Relaxed crystal structures

WRe2 (P63/mmc), relaxed in optB86b-vdW:
{"group": "P6_3/mmc", "cell": {"a": 2.77, "c": 13.78}, "sites": [["W", "2c", "1/3", "2/3", 0.25], ["Re", "4f", "1/3", "2/3", 0.5785]]}

Re2Os (P63/mmc), relaxed in optB86b-vdW:
{"group": "P6_3/mmc", "cell": {"a": 2.763, "c": 13.194}, "sites": [["Os", "2c", "1/3", "2/3", 0.25], ["Re", "4f", "1/3", "2/3", 0.5845]]}

Re2B (P63/mmc), relaxed in optB86b-vdW:
{"group": "P6_3/mmc", "cell": {"a": 2.858, "c": 10.201}, "sites": [["B", "2c", "1/3", "2/3", 0.25], ["Re", "4f", "1/3", "2/3", 0.6056]]}

Re2B (P63/mmc), relaxed in r2SCAN+rVV10:
{"group": "P6_3/mmc", "cell": {"a": 2.848, "c": 10.166}, "sites": [["B", "2c", "1/3", "2/3", 0.25], ["Re", "4f", "1/3", "2/3", 0.6056]]}

WB2 (P63/mmc), relaxed in optB86b-vdW:
{"group": "P6_3/mmc", "cell": {"a": 2.924, "c": 7.748}, "sites": [["W", "2c", "1/3", "2/3", 0.25], ["B", "4f", "1/3", "2/3", 0.5407]]}

Ta2S (P63/mmc), relaxed in optB86b-vdW:
{"group": "P6_3/mmc", "cell": {"a": 3.115, "c": 11.704}, "sites": [["S", "2c", "1/3", "2/3", 0.25], ["Ta", "4f", "1/3", "2/3", 0.6013]]}

Tl2In (P63/mmc), relaxed in optB86b-vdW:
{"group": "P6_3/mmc", "cell": {"a": 3.456, "c": 16.69}, "sites": [["In", "2c", "1/3", "2/3", 0.25], ["Tl", "4f", "1/3", "2/3", 0.586]]}

Tl2In (Immm), relaxed in optB86b-vdW:
{"group": "Immm", "cell": {"a": 3.339, "b": 10.037, "c": 5.091}, "sites": [["In", "2a", 0, 0, 0], ["Tl", "4g", 0, 0.3337, 0]]}

Tl2In (P21/m), relaxed in optB86b-vdW:
{"group": "P2_1/m", "cell": {"a": 3.367, "b": 5.46, "c": 9.399, "beta": 89.83}, "sites": [["Tl", "2e", 0.0212, 0.25, 0.2681], ["Tl", "2e", 0.3039, 0.25, 0.9209], ["In", "2e", 0.5525, 0.25, 0.5874]]}

Tl2In (I4/mmm), relaxed in optB86b-vdW:
{"group": "I4/mmm", "cell": {"a": 3.82, "c": 11.939}, "sites": [["In", "2a", 0, 0, 0], ["Tl", "4e", 0, 0, 0.3372]]}
